Relaxed structures from a DFT study of N on an inner site of S in free-standing monolayer TiS3

They can include metastable forms and reference structures, such as a clean host or a free molecule. Learned potentials proposed many of the starting structures, and made any amorphous part.

A slab (NS143Ti48, charge -1), relaxed in HSE06:
192
Lattice="20.373 0 0 0 20.0266 0 0 0 22" pbc="T T F"
S 0 8.54 8.019
S 0 1.459 8.074
S 3.366 1.48 8.105
S 6.777 1.479 8.088
S 10.187 1.477 8.079
S 13.596 1.478 8.088
S 17.007 1.48 8.105
S 0 3.481 8.083
S 6.753 3.504 8.089
S 10.187 3.503 8.074
S 13.62 3.504 8.089
S 3.348 6.504 8.126
S 6.767 6.485 8.092
S 10.186 6.491 8.07
S 13.605 6.485 8.093
S 17.024 6.505 8.125
S 3.411 8.529 8.098
S 6.788 8.51 8.091
S 10.186 8.516 8.086
S 13.584 8.51 8.091
S 16.961 8.53 8.098
S 0 11.499 8.109
S 3.393 11.508 8.084
S 6.788 11.493 8.092
S 10.186 11.494 8.087
S 13.585 11.493 8.092
S 16.98 11.508 8.084
S 0 13.525 8.062
S 3.408 13.534 8.086
S 6.796 13.519 8.088
S 10.186 13.52 8.092
S 13.577 13.519 8.088
S 16.965 13.535 8.086
S 0 16.49 8.091
S 3.398 16.502 8.08
S 6.791 16.499 8.088
S 10.186 16.5 8.087
S 13.582 16.499 8.088
S 16.975 16.503 8.08
S 0 18.516 8.074
S 3.398 18.529 8.087
S 6.791 18.526 8.086
S 10.186 18.526 8.087
S 13.582 18.526 8.086
S 16.975 18.529 8.087
S 3.317 3.5 8.186
S 17.056 3.501 8.186
S 0 6.519 8.181
Ti 5.062 2.485 9.587
Ti 8.478 2.494 9.562
Ti 11.895 2.494 9.562
Ti 15.311 2.485 9.587
Ti 5.075 7.502 9.591
Ti 8.484 7.496 9.566
Ti 11.889 7.496 9.566
Ti 15.298 7.502 9.591
Ti 1.667 7.597 9.613
Ti 18.705 7.597 9.613
Ti 1.701 12.529 9.572
Ti 5.093 12.511 9.579
Ti 8.488 12.504 9.578
Ti 11.884 12.504 9.578
Ti 15.28 12.511 9.579
Ti 18.672 12.529 9.572
Ti 1.7 17.509 9.57
Ti 5.093 17.514 9.575
Ti 8.488 17.514 9.575
Ti 11.885 17.514 9.575
Ti 15.28 17.514 9.576
Ti 18.673 17.509 9.57
Ti 1.606 2.459 9.666
Ti 18.767 2.459 9.666
S 8.493 4.991 10.449
S 11.88 4.991 10.449
S 1.684 4.974 10.521
S 5.078 4.989 10.494
S 15.295 4.989 10.493
S 18.688 4.974 10.521
S 5.094 10.012 10.475
S 8.488 10.006 10.469
S 11.885 10.006 10.469
S 15.279 10.012 10.475
S 1.712 10.057 10.461
S 18.66 10.057 10.461
S 1.698 15.022 10.467
S 5.096 15.013 10.469
S 8.489 15.011 10.47
S 11.883 15.011 10.47
S 15.277 15.013 10.469
S 18.674 15.022 10.467
S 1.697 19.996 10.463
S 5.088 20.005 10.47
S 8.485 20.011 10.463
S 11.888 20.011 10.463
S 15.285 20.005 10.47
S 18.676 19.996 10.463
N 0 2.405 11.001
S 6.789 2.482 11.325
S 10.187 2.482 11.311
S 13.585 2.482 11.325
S 3.386 7.519 11.349
S 6.795 7.502 11.325
S 10.186 7.498 11.316
S 13.579 7.503 11.325
S 16.986 7.519 11.348
S 0 7.655 11.327
S 0 12.538 11.326
S 3.396 12.524 11.332
S 6.792 12.511 11.332
S 10.186 12.507 11.331
S 13.581 12.511 11.332
S 16.977 12.524 11.332
S 0 17.516 11.323
S 3.395 17.509 11.329
S 6.791 17.512 11.33
S 10.186 17.512 11.328
S 13.582 17.512 11.33
S 16.977 17.509 11.329
S 3.39 2.464 11.361
S 16.983 2.464 11.361
Ti 0 3.995 11.835
Ti 6.797 4.976 12.208
Ti 10.186 4.976 12.203
Ti 13.576 4.977 12.208
Ti 0 10.025 12.213
Ti 3.387 10.003 12.233
Ti 6.786 9.998 12.225
Ti 10.186 9.995 12.22
Ti 13.587 9.998 12.225
Ti 16.986 10.004 12.233
Ti 0 15.014 12.224
Ti 3.396 15.014 12.223
Ti 6.791 15.011 12.224
Ti 10.186 15.009 12.224
Ti 13.582 15.011 12.224
Ti 16.977 15.014 12.223
Ti 0 20.018 12.165
Ti 3.394 20.024 12.229
Ti 6.788 20.017 12.221
Ti 10.186 20.017 12.215
Ti 13.585 20.017 12.221
Ti 16.979 20.024 12.229
Ti 3.394 4.998 12.317
Ti 16.979 4.999 12.317
S 1.683 1.016 13.691
S 5.098 1.014 13.701
S 8.491 1.004 13.702
S 11.882 1.004 13.703
S 15.275 1.014 13.701
S 18.69 1.016 13.692
S 1.658 3.966 13.696
S 8.489 3.975 13.709
S 11.884 3.976 13.709
S 18.715 3.966 13.696
S 5.228 6.029 13.691
S 8.521 5.999 13.68
S 11.851 5.999 13.68
S 15.145 6.03 13.691
S 1.674 8.963 13.672
S 5.08 9 13.731
S 8.486 8.984 13.713
S 11.887 8.984 13.713
S 15.292 9 13.731
S 18.698 8.964 13.673
S 1.714 10.995 13.74
S 5.105 11.026 13.702
S 8.493 11.01 13.708
S 11.88 11.01 13.708
S 15.268 11.026 13.702
S 18.659 10.996 13.739
S 1.696 13.994 13.702
S 5.091 14.005 13.719
S 8.489 13.997 13.712
S 11.884 13.997 13.712
S 15.282 14.005 13.719
S 18.677 13.995 13.702
S 1.7 16.021 13.719
S 5.097 16.031 13.705
S 8.49 16.023 13.712
S 11.883 16.023 13.712
S 15.276 16.032 13.705
S 18.672 16.021 13.719
S 1.669 19.015 13.679
S 5.085 19.014 13.725
S 8.488 19.005 13.707
S 11.884 19.005 13.707
S 15.288 19.014 13.725
S 18.704 19.016 13.679
S 5.09 4.014 13.785
S 15.283 4.014 13.785
S 1.997 5.952 13.981
S 18.377 5.953 13.98

A slab (NS143Ti48, charge -2, net moment 1 μB), relaxed in r2SCAN+rVV10:
192
Lattice="20.407 0 0 0 20.027 0 0 0 22" pbc="T T F"
S 0.033 1.442 8.04
S 17.046 1.438 8.034
S 10.193 1.472 8.041
S 13.605 1.463 8.015
S 10.174 3.508 8.032
S 13.604 3.501 8.021
S 20.395 3.475 8.033
S 10.212 6.481 8.033
S 13.635 6.48 8.03
S 17.065 6.504 8.038
S 0.014 8.544 7.956
S 10.197 8.517 8.046
S 13.597 8.516 8.037
S 16.984 8.539 8.024
S 3.395 11.508 8.038
S 6.793 11.489 8.049
S 10.195 11.488 8.04
S 13.601 11.486 8.038
S 17.006 11.502 8.032
S 3.407 13.545 8.047
S 6.799 13.526 8.046
S 10.194 13.524 8.046
S 13.59 13.523 8.038
S 16.986 13.538 8.035
S 20.402 13.529 8.013
S 0.004 16.479 8.044
S 3.404 16.511 8.036
S 10.189 16.494 8.042
S 13.592 16.485 8.031
S 17.001 16.479 8.027
S 6.789 18.537 8.045
S 10.188 18.53 8.039
S 13.588 18.522 8.03
S 16.989 18.515 8.019
S 20.399 18.514 8.017
S 3.379 1.503 8.081
S 6.786 1.48 8.069
S 6.73 3.515 8.061
S 17.043 3.471 8.064
S 0.018 6.512 8.122
S 3.371 6.493 8.084
S 6.79 6.476 8.063
S 3.418 8.53 8.073
S 6.795 8.512 8.061
S -0.002 11.494 8.064
S 6.793 16.501 8.052
S 3.393 18.548 8.05
S 3.278 3.529 8.201
Ti 8.481 2.499 9.549
Ti 11.905 2.489 9.528
Ti 15.323 2.465 9.512
Ti 8.502 7.495 9.549
Ti 11.915 7.492 9.537
Ti 15.331 7.499 9.535
Ti 18.739 7.604 9.549
Ti 1.7 12.532 9.545
Ti 11.897 12.503 9.546
Ti 15.299 12.509 9.543
Ti 18.697 12.531 9.538
Ti 1.696 17.513 9.543
Ti 11.894 17.509 9.541
Ti 15.296 17.502 9.532
Ti 18.697 17.502 9.529
Ti 18.796 2.444 9.608
Ti 5.054 2.498 9.585
Ti 5.087 7.498 9.577
Ti 1.675 7.586 9.587
Ti 5.096 12.514 9.555
Ti 8.496 12.506 9.552
Ti 5.092 17.524 9.557
Ti 8.492 17.518 9.551
Ti 1.564 2.472 9.7
S 18.709 4.926 10.371
S 8.52 4.995 10.434
S 11.925 4.991 10.42
S 15.337 4.99 10.416
S 8.497 10.003 10.444
S 11.899 9.999 10.435
S 15.3 10.005 10.433
S 1.712 10.052 10.434
S 18.684 10.055 10.42
S 1.697 15.023 10.439
S 5.097 15.018 10.445
S 8.495 15.013 10.443
S 11.895 15.008 10.438
S 15.294 15.007 10.434
S 18.7 15.017 10.435
S 1.7 20.009 10.438
S 8.491 20.02 10.444
S 11.898 20.013 10.428
S 15.298 19.998 10.416
S 18.7 19.978 10.41
S 5.083 4.998 10.489
S 5.097 10.01 10.454
S 5.085 20.022 10.458
S 1.631 5.003 10.552
N 20.363 2.411 10.995
S 6.797 2.496 11.326
S 10.207 2.491 11.298
S 13.613 2.485 11.284
S 16.993 2.451 11.289
S 3.391 7.514 11.344
S 6.81 7.502 11.321
S 10.214 7.496 11.304
S 13.619 7.494 11.297
S 17.025 7.498 11.296
S 20.393 7.675 11.283
S 3.395 12.522 11.318
S 6.798 12.511 11.318
S 10.199 12.505 11.313
S 13.598 12.504 11.309
S 16.998 12.515 11.308
S 20.4 12.535 11.306
S 3.39 17.518 11.319
S 6.794 17.52 11.32
S 10.197 17.515 11.311
S 13.597 17.508 11.302
S 16.995 17.502 11.297
S 20.398 17.517 11.299
S 3.378 2.491 11.374
Ti 20.299 4.054 11.866
Ti 20.399 0.006 12.123
Ti 3.388 0.008 12.228
Ti 17.055 4.94 12.191
Ti 6.818 4.99 12.199
Ti 10.227 4.994 12.187
Ti 13.64 4.999 12.173
Ti 3.384 10.008 12.221
Ti 6.792 10.003 12.213
Ti 10.199 9.999 12.202
Ti 13.604 9.997 12.195
Ti 17.005 9.999 12.2
Ti 20.396 10.032 12.19
Ti 3.395 15.019 12.21
Ti 6.796 15.014 12.211
Ti 10.197 15.01 12.206
Ti 13.597 15.007 12.202
Ti 16.997 15.01 12.2
Ti 20.401 15.017 12.205
Ti 6.793 20.023 12.215
Ti 10.202 20.019 12.198
Ti 13.606 20.015 12.188
Ti 17.001 20.007 12.181
Ti 3.388 5.023 12.316
S 19.027 5.833 13.442
S 18.744 1.018 13.64
S 1.685 1.05 13.679
S 5.113 1.021 13.722
S 8.519 1.012 13.711
S 11.922 1.01 13.698
S 15.329 0.996 13.701
S 18.592 3.855 13.749
S 1.574 4.045 13.726
S 8.488 3.981 13.71
S 11.89 3.977 13.684
S 15.255 3.964 13.679
S 5.286 6.035 13.729
S 8.605 6.011 13.701
S 11.996 6.009 13.694
S 15.441 5.992 13.7
S 1.65 8.968 13.686
S 5.069 8.996 13.733
S 8.482 8.983 13.715
S 11.885 8.978 13.704
S 15.28 8.972 13.697
S 18.68 8.96 13.686
S 1.711 11.015 13.724
S 5.114 11.033 13.709
S 8.516 11.019 13.709
S 11.914 11.014 13.702
S 15.309 11.009 13.704
S 18.699 11.002 13.721
S 1.686 14.003 13.713
S 5.089 14.002 13.72
S 8.493 13.994 13.714
S 11.894 13.991 13.71
S 15.294 13.986 13.703
S 18.694 13.992 13.702
S 1.699 16.04 13.711
S 5.103 16.039 13.712
S 8.504 16.03 13.714
S 11.903 16.027 13.709
S 15.301 16.023 13.711
S 18.701 16.029 13.711
S 1.633 19.038 13.688
S 5.072 19.011 13.729
S 8.49 19.002 13.71
S 11.894 19 13.697
S 15.29 18.987 13.683
S 18.693 19.009 13.67
S 5.07 4.017 13.789
S 2.085 5.996 14.044

A slab (NS143Ti48, charge -2, net moment 1 μB), relaxed in r2SCAN+rVV10:
192
Lattice="20.407 0 0 0 20.027 0 0 0 22" pbc="T T F"
S 3.362 1.436 8.034
S 20.374 1.44 8.038
S 6.803 1.462 8.015
S 10.214 1.47 8.042
S 0.012 3.473 8.035
S 6.803 3.499 8.021
S 10.233 3.506 8.032
S 3.342 6.502 8.037
S 6.772 6.478 8.029
S 10.195 6.479 8.034
S 3.424 8.537 8.023
S 6.811 8.514 8.037
S 10.211 8.515 8.046
S 20.393 8.544 7.956
S 3.402 11.5 8.031
S 6.806 11.485 8.037
S 10.212 11.486 8.04
S 13.614 11.487 8.049
S 17.012 11.506 8.038
S 0.005 13.528 8.013
S 3.422 13.536 8.034
S 6.818 13.521 8.039
S 10.214 13.522 8.046
S 13.609 13.524 8.046
S 17 13.543 8.048
S 3.407 16.477 8.028
S 6.815 16.484 8.031
S 10.218 16.492 8.042
S 17.004 16.509 8.036
S 20.404 16.478 8.044
S 0.009 18.513 8.018
S 3.419 18.514 8.019
S 6.82 18.52 8.031
S 10.22 18.528 8.039
S 13.62 18.535 8.045
S 13.622 1.477 8.071
S 17.028 1.501 8.082
S 3.363 3.469 8.064
S 13.678 3.513 8.061
S 13.617 6.474 8.063
S 17.037 6.491 8.084
S 20.389 6.511 8.12
S 13.613 8.51 8.061
S 16.989 8.528 8.073
S 0.003 11.493 8.063
S 13.615 16.499 8.053
S 17.015 18.546 8.051
S 17.13 3.527 8.202
Ti 5.085 2.464 9.512
Ti 8.503 2.487 9.529
Ti 11.927 2.497 9.549
Ti 5.076 7.497 9.535
Ti 8.492 7.49 9.537
Ti 11.905 7.493 9.55
Ti 1.668 7.603 9.549
Ti 1.711 12.529 9.538
Ti 5.109 12.507 9.542
Ti 8.51 12.501 9.546
Ti 18.708 12.53 9.545
Ti 1.711 17.5 9.529
Ti 5.112 17.5 9.532
Ti 8.514 17.507 9.541
Ti 18.712 17.511 9.543
Ti 1.613 2.441 9.607
Ti 15.354 2.495 9.586
Ti 15.321 7.496 9.577
Ti 18.732 7.585 9.587
Ti 11.912 12.504 9.552
Ti 15.312 12.512 9.555
Ti 11.916 17.516 9.552
Ti 15.316 17.522 9.557
Ti 18.844 2.468 9.701
S 1.696 4.921 10.371
S 5.069 4.988 10.415
S 8.482 4.989 10.42
S 11.887 4.993 10.434
S 5.107 10.003 10.432
S 8.508 9.997 10.435
S 11.911 10 10.444
S 1.724 10.053 10.42
S 18.695 10.05 10.434
S 1.708 15.015 10.435
S 5.114 15.005 10.435
S 8.513 15.005 10.438
S 11.913 15.01 10.443
S 15.31 15.016 10.446
S 18.711 15.021 10.44
S 1.709 19.976 10.41
S 5.11 19.996 10.417
S 8.51 20.011 10.429
S 11.917 20.018 10.444
S 18.708 20.006 10.439
S 15.324 4.995 10.489
S 15.311 10.007 10.454
S 15.322 20.02 10.459
S 18.776 5 10.553
N 0.044 2.405 10.996
S 3.415 2.449 11.288
S 6.794 2.482 11.284
S 10.2 2.489 11.298
S 13.611 2.493 11.327
S 3.382 7.495 11.296
S 6.788 7.491 11.297
S 10.194 7.494 11.304
S 13.598 7.5 11.321
S 17.017 7.511 11.344
S 0.015 7.674 11.283
S 0.008 12.533 11.306
S 3.41 12.513 11.308
S 6.809 12.502 11.309
S 10.209 12.502 11.313
S 13.61 12.509 11.318
S 17.012 12.52 11.318
S 0.01 17.516 11.3
S 3.413 17.5 11.297
S 6.811 17.506 11.302
S 10.21 17.513 11.311
S 13.613 17.518 11.32
S 17.018 17.516 11.32
S 17.03 2.488 11.375
Ti 0.108 4.051 11.866
Ti 0.01 0.006 12.123
Ti 17.02 0.006 12.229
Ti 3.351 4.938 12.19
Ti 6.767 4.996 12.173
Ti 10.18 4.991 12.187
Ti 13.59 4.988 12.2
Ti 0.012 10.03 12.19
Ti 3.402 9.996 12.2
Ti 6.804 9.994 12.195
Ti 10.209 9.996 12.201
Ti 13.616 10.001 12.213
Ti 17.024 10.005 12.221
Ti 0.007 15.015 12.205
Ti 3.41 15.008 12.2
Ti 6.811 15.005 12.202
Ti 10.211 15.007 12.206
Ti 13.612 15.012 12.211
Ti 17.013 15.017 12.21
Ti 3.407 20.005 12.181
Ti 6.802 20.012 12.188
Ti 10.206 20.017 12.198
Ti 13.615 20.02 12.216
Ti 17.02 5.021 12.316
S 1.372 5.83 13.436
S 1.664 1.018 13.64
S 5.079 0.993 13.703
S 8.486 1.007 13.698
S 11.888 1.009 13.711
S 15.293 1.018 13.723
S 18.722 1.048 13.681
S 1.816 3.854 13.749
S 5.152 3.961 13.678
S 8.517 3.974 13.684
S 11.919 3.978 13.71
S 18.833 4.042 13.726
S 4.963 5.989 13.701
S 8.41 6.006 13.694
S 11.802 6.009 13.701
S 15.122 6.032 13.73
S 1.728 8.957 13.686
S 5.128 8.969 13.696
S 8.523 8.975 13.703
S 11.926 8.981 13.715
S 15.339 8.993 13.733
S 18.758 8.966 13.685
S 1.709 10.999 13.72
S 5.098 11.005 13.705
S 8.493 11.012 13.702
S 11.892 11.017 13.709
S 15.294 11.03 13.709
S 18.696 11.012 13.724
S 1.714 13.991 13.702
S 5.114 13.983 13.702
S 8.514 13.988 13.71
S 11.915 13.991 13.714
S 15.319 13.999 13.72
S 18.722 14 13.713
S 1.706 16.027 13.711
S 5.107 16.02 13.712
S 8.505 16.024 13.709
S 11.903 16.028 13.714
S 15.304 16.036 13.713
S 18.709 16.037 13.712
S 1.715 19.008 13.671
S 5.118 18.984 13.683
S 8.514 18.998 13.697
S 11.918 19 13.711
S 15.337 19.008 13.73
S 18.776 19.036 13.687
S 15.337 4.013 13.789
S 18.324 5.994 14.044

A slab (NS143Ti48, charge -2, net moment 1 μB), relaxed in r2SCAN+rVV10:
192
Lattice="20.407 0 0 0 20.027 0 0 0 22" pbc="T T F"
S -0.001 8.536 8.027
S -0.001 1.446 8.05
S 3.375 1.472 8.095
S 6.789 1.472 8.08
S 10.202 1.471 8.073
S 13.614 1.471 8.08
S 17.028 1.472 8.095
S -0.001 3.479 8.09
S 6.762 3.508 8.079
S 10.202 3.507 8.065
S 13.642 3.508 8.078
S 3.353 6.49 8.118
S 6.778 6.479 8.084
S 10.202 6.485 8.064
S 13.626 6.479 8.084
S 17.05 6.49 8.119
S 3.409 8.526 8.097
S 6.797 8.515 8.086
S 10.203 8.521 8.078
S 13.609 8.515 8.085
S 16.997 8.526 8.096
S -0.002 11.492 8.096
S 3.397 11.497 8.076
S 6.798 11.486 8.081
S 10.202 11.488 8.077
S 13.605 11.486 8.081
S 17.007 11.497 8.077
S -0.001 13.527 8.059
S 3.409 13.534 8.079
S 6.804 13.523 8.079
S 10.202 13.524 8.081
S 13.601 13.522 8.079
S 16.996 13.534 8.078
S -0.002 16.482 8.071
S 3.405 16.492 8.066
S 6.803 16.491 8.076
S 10.202 16.492 8.075
S 13.601 16.491 8.076
S 16.998 16.491 8.067
S -0.001 18.517 8.056
S 3.403 18.528 8.067
S 6.802 18.528 8.071
S 10.202 18.528 8.073
S 13.602 18.527 8.071
S 17.001 18.528 8.066
S 3.319 3.503 8.174
S 17.086 3.503 8.174
S -0.002 6.503 8.169
Ti 5.072 2.483 9.594
Ti 8.491 2.493 9.572
Ti 11.913 2.493 9.571
Ti 15.332 2.483 9.593
Ti 5.081 7.499 9.6
Ti 8.496 7.497 9.576
Ti 11.908 7.497 9.576
Ti 15.323 7.499 9.6
Ti 1.665 7.578 9.63
Ti 18.739 7.578 9.63
Ti 1.702 12.524 9.582
Ti 5.1 12.509 9.587
Ti 8.501 12.505 9.585
Ti 11.903 12.505 9.585
Ti 15.305 12.509 9.587
Ti 18.703 12.524 9.582
Ti 1.701 17.505 9.569
Ti 5.1 17.511 9.579
Ti 8.501 17.512 9.58
Ti 11.903 17.512 9.58
Ti 15.303 17.511 9.578
Ti 18.702 17.505 9.569
Ti 1.612 2.441 9.67
Ti 18.793 2.441 9.671
S 1.672 4.963 10.533
S 5.084 4.988 10.498
S 8.504 4.991 10.457
S 11.9 4.991 10.457
S 15.321 4.988 10.498
S 18.732 4.964 10.533
S 1.712 10.045 10.472
S 5.1 10.006 10.483
S 8.5 10.002 10.476
S 11.904 10.002 10.476
S 15.304 10.006 10.483
S 18.693 10.045 10.473
S 1.7 15.021 10.472
S 5.103 15.011 10.475
S 8.502 15.009 10.476
S 11.902 15.009 10.476
S 15.301 15.011 10.475
S 18.704 15.021 10.472
S 1.709 19.999 10.454
S 5.097 20.008 10.473
S 8.498 20.013 10.469
S 11.905 20.013 10.469
S 15.306 20.008 10.472
S 18.695 19.999 10.454
N 20.405 2.351 11.028
S 6.798 2.485 11.344
S 10.202 2.484 11.331
S 13.606 2.485 11.343
S 6.804 7.5 11.344
S 10.202 7.496 11.336
S 13.601 7.5 11.344
S -0.001 12.533 11.347
S 6.802 12.507 11.35
S 10.202 12.504 11.349
S 13.602 12.507 11.35
S -0.002 17.525 11.329
S 3.399 17.511 11.342
S 6.8 17.512 11.346
S 10.202 17.512 11.345
S 13.604 17.512 11.345
S 17.005 17.511 11.342
S 3.394 2.471 11.376
S 17.01 2.47 11.375
S 3.392 7.508 11.37
S 17.013 7.508 11.37
S 0 7.631 11.357
S 3.4 12.519 11.351
S 17.004 12.518 11.351
Ti 20.405 3.964 11.867
Ti -0.002 0.046 12.15
Ti 3.398 0.001 12.24
Ti 17.005 0.001 12.24
Ti 6.805 4.977 12.224
Ti 10.202 4.975 12.219
Ti 13.599 4.977 12.224
Ti -0.001 10.023 12.235
Ti 6.795 9.998 12.243
Ti 10.202 9.995 12.238
Ti 13.609 9.998 12.243
Ti -0.002 15.021 12.239
Ti 3.4 15.017 12.24
Ti 6.801 15.01 12.241
Ti 10.202 15.007 12.241
Ti 13.603 15.01 12.241
Ti 17.004 15.017 12.24
Ti 6.797 20.013 12.237
Ti 10.202 20.011 12.231
Ti 13.606 20.013 12.236
Ti 3.392 5.004 12.323
Ti 17.012 5.003 12.323
Ti 3.391 10.005 12.252
Ti 17.014 10.005 12.252
S 1.693 1.039 13.718
S 5.11 1.017 13.735
S 8.506 1.006 13.736
S 11.898 1.005 13.736
S 15.293 1.017 13.734
S 18.71 1.037 13.721
S 1.651 3.971 13.731
S 8.496 3.969 13.743
S 11.908 3.969 13.742
S 18.753 3.968 13.73
S 5.228 6.032 13.726
S 8.534 6.004 13.712
S 11.87 6.003 13.712
S 15.177 6.032 13.725
S 1.676 8.964 13.717
S 8.498 8.979 13.749
S 11.906 8.979 13.748
S 18.728 8.963 13.715
S 5.112 11.031 13.737
S 8.506 11.016 13.741
S 11.898 11.015 13.741
S 15.292 11.031 13.737
S 1.696 14 13.741
S 8.5 13.991 13.748
S 11.903 13.991 13.747
S 18.708 13.998 13.738
S 1.703 16.037 13.748
S 5.106 16.037 13.74
S 8.504 16.027 13.746
S 11.901 16.027 13.746
S 15.299 16.037 13.74
S 1.652 19.031 13.687
S 8.498 18.996 13.741
S 11.906 18.996 13.741
S 18.751 19.028 13.684
S 5.083 4.006 13.808
S 15.321 4.006 13.808
S 5.086 8.994 13.766
S 15.319 8.994 13.766
S 1.715 11.009 13.768
S 18.69 11.007 13.771
S 5.096 14.001 13.752
S 15.307 14.001 13.752
S 18.702 16.036 13.75
S 5.081 19.007 13.752
S 15.322 19.007 13.752
S 1.95 5.979 13.97
S 18.455 5.975 13.973

A slab (NS143Ti48, charge -2, net moment 1 μB), relaxed in r2SCAN+rVV10:
192
Lattice="20.407 0 0 0 20.027 0 0 0 22" pbc="T T F"
S 16.631 1.445 8.017
S 3.817 3.527 7.977
S 6.715 1.513 8.264
S 10.114 1.481 8.313
S 13.43 1.455 8.3
S 0.191 3.51 8.332
S 6.986 3.525 8.293
S 10.295 3.505 8.312
S 13.691 3.469 8.26
S 3.38 6.465 8.268
S 6.781 6.48 8.277
S 10.18 6.474 8.289
S 13.575 6.458 8.291
S 16.98 6.457 8.261
S 20.378 6.477 8.26
S 0.013 8.515 8.258
S 3.427 8.514 8.278
S 6.818 8.518 8.294
S 10.214 8.511 8.293
S 13.611 8.495 8.28
S 17 8.5 8.27
S 3.397 11.504 8.272
S 6.798 11.501 8.277
S 10.2 11.492 8.282
S 13.601 11.485 8.286
S 17.004 11.492 8.278
S 20.404 11.494 8.28
S 0.004 13.531 8.279
S 3.406 13.541 8.286
S 6.809 13.537 8.286
S 10.209 13.529 8.284
S 13.608 13.521 8.279
S 17.008 13.529 8.283
S 3.388 16.545 8.294
S 6.783 16.525 8.294
S 10.192 16.506 8.299
S 13.599 16.498 8.307
S 16.999 16.52 8.3
S 20.399 16.512 8.307
S 10.229 18.543 8.295
S 13.635 18.535 8.288
S 0.025 18.55 8.292
S 3.417 18.589 8.3
S 6.828 18.562 8.301
S 17.042 18.568 8.313
S 20.247 1.517 8.449
S 3.15 1.653 8.435
S 17.22 3.359 8.412
Ti 15.33 2.437 9.745
Ti 5.074 2.553 9.74
Ti 8.501 2.492 9.836
Ti 11.906 2.495 9.834
Ti 1.704 7.503 9.759
Ti 5.094 7.492 9.783
Ti 8.498 7.495 9.795
Ti 11.902 7.489 9.795
Ti 15.306 7.477 9.781
Ti 18.699 7.504 9.762
Ti 1.702 12.512 9.783
Ti 5.101 12.515 9.786
Ti 8.503 12.512 9.788
Ti 11.905 12.507 9.788
Ti 15.307 12.505 9.787
Ti 18.707 12.508 9.784
Ti 1.705 17.534 9.801
Ti 5.097 17.55 9.798
Ti 8.504 17.527 9.801
Ti 11.911 17.52 9.802
Ti 15.318 17.526 9.801
Ti 18.709 17.526 9.801
Ti 18.945 2.57 10.136
Ti 1.436 2.558 10.168
S 1.764 5.023 10.646
S 5.083 0.013 10.69
S 5.11 5.012 10.685
S 8.508 5.003 10.702
S 11.909 4.998 10.697
S 15.31 4.981 10.674
S 18.676 5.048 10.661
S 1.702 10.002 10.667
S 5.103 10.009 10.675
S 8.503 10.007 10.68
S 11.904 10.002 10.679
S 15.304 9.998 10.673
S 18.705 9.999 10.667
S 1.702 15.014 10.685
S 5.101 15.022 10.682
S 8.502 15.018 10.684
S 11.906 15.012 10.686
S 15.308 15.008 10.687
S 18.708 15.008 10.687
S 1.671 20.012 10.741
S 8.497 20.019 10.702
S 11.902 20.012 10.706
S 15.311 20.004 10.7
S 18.71 20.019 10.722
N 20.385 2.719 11.333
S 0.002 7.488 11.52
S 3.398 7.507 11.547
S 17.005 7.498 11.545
S 3.425 2.522 11.599
S 6.791 2.499 11.563
S 10.206 2.495 11.591
S 13.617 2.49 11.564
S 16.983 2.465 11.594
S 6.799 7.506 11.556
S 10.203 7.503 11.56
S 13.608 7.495 11.553
S 0.001 12.501 11.551
S 3.4 12.509 11.55
S 6.802 12.513 11.551
S 10.204 12.509 11.553
S 13.606 12.505 11.552
S 17.008 12.5 11.551
S 0.002 17.492 11.576
S 3.402 17.523 11.57
S 6.8 17.524 11.563
S 10.205 17.516 11.566
S 13.608 17.512 11.567
S 17.011 17.507 11.573
Ti 0.014 4.886 12.318
Ti 13.623 4.993 12.448
Ti 17.006 4.976 12.449
Ti 0.001 9.986 12.43
Ti 3.4 10 12.436
Ti 6.8 10.009 12.442
Ti 10.204 10.007 12.445
Ti 13.607 10 12.441
Ti 17.007 9.991 12.435
Ti 3.403 15.009 12.447
Ti 6.801 15.016 12.447
Ti 10.203 15.013 12.45
Ti 20.394 19.915 12.447
Ti 6.788 0.006 12.456
Ti 3.417 4.987 12.464
Ti 6.804 5.007 12.456
Ti 10.213 5.005 12.464
Ti 0.001 14.993 12.453
Ti 13.607 15.007 12.451
Ti 17.007 14.999 12.45
Ti 3.403 20.02 12.473
Ti 10.195 20.022 12.469
Ti 13.601 20.017 12.464
Ti 16.993 20.004 12.481
S 1.641 1.019 13.895
S 18.741 0.993 13.93
S 1.702 3.94 13.924
S 18.728 3.915 13.877
S 18.765 5.949 13.904
S 1.647 5.975 13.875
S 15.327 6.019 13.947
S 1.702 8.974 13.945
S 5.103 8.987 13.945
S 8.502 8.991 13.949
S 11.904 8.985 13.948
S 15.304 8.981 13.949
S 18.706 8.956 13.928
S 1.695 11.011 13.935
S 5.094 11.023 13.946
S 8.501 11.027 13.949
S 11.908 11.021 13.949
S 15.312 11.017 13.941
S 18.71 10.993 13.947
S 5.107 13.987 13.946
S 1.698 16.027 13.945
S 5.069 1.001 13.992
S 8.481 1.013 13.97
S 11.9 1.006 13.974
S 15.31 0.992 13.986
S 5.126 3.99 13.969
S 8.515 3.988 13.961
S 11.92 3.982 13.958
S 15.314 3.981 13.969
S 5.089 6.028 13.966
S 8.502 6.025 13.968
S 11.921 6.018 13.964
S 1.709 13.991 13.966
S 8.503 13.994 13.952
S 11.902 13.988 13.953
S 15.303 13.98 13.954
S 18.705 13.972 13.955
S 5.096 16.023 13.963
S 8.501 16.03 13.956
S 11.907 16.024 13.959
S 15.312 16.016 13.962
S 18.712 16.008 13.96
S 1.717 19.013 14.023
S 5.118 18.991 13.955
S 8.498 19.004 13.963
S 11.897 18.996 13.967
S 15.283 18.981 13.97
S 18.683 18.983 14.003
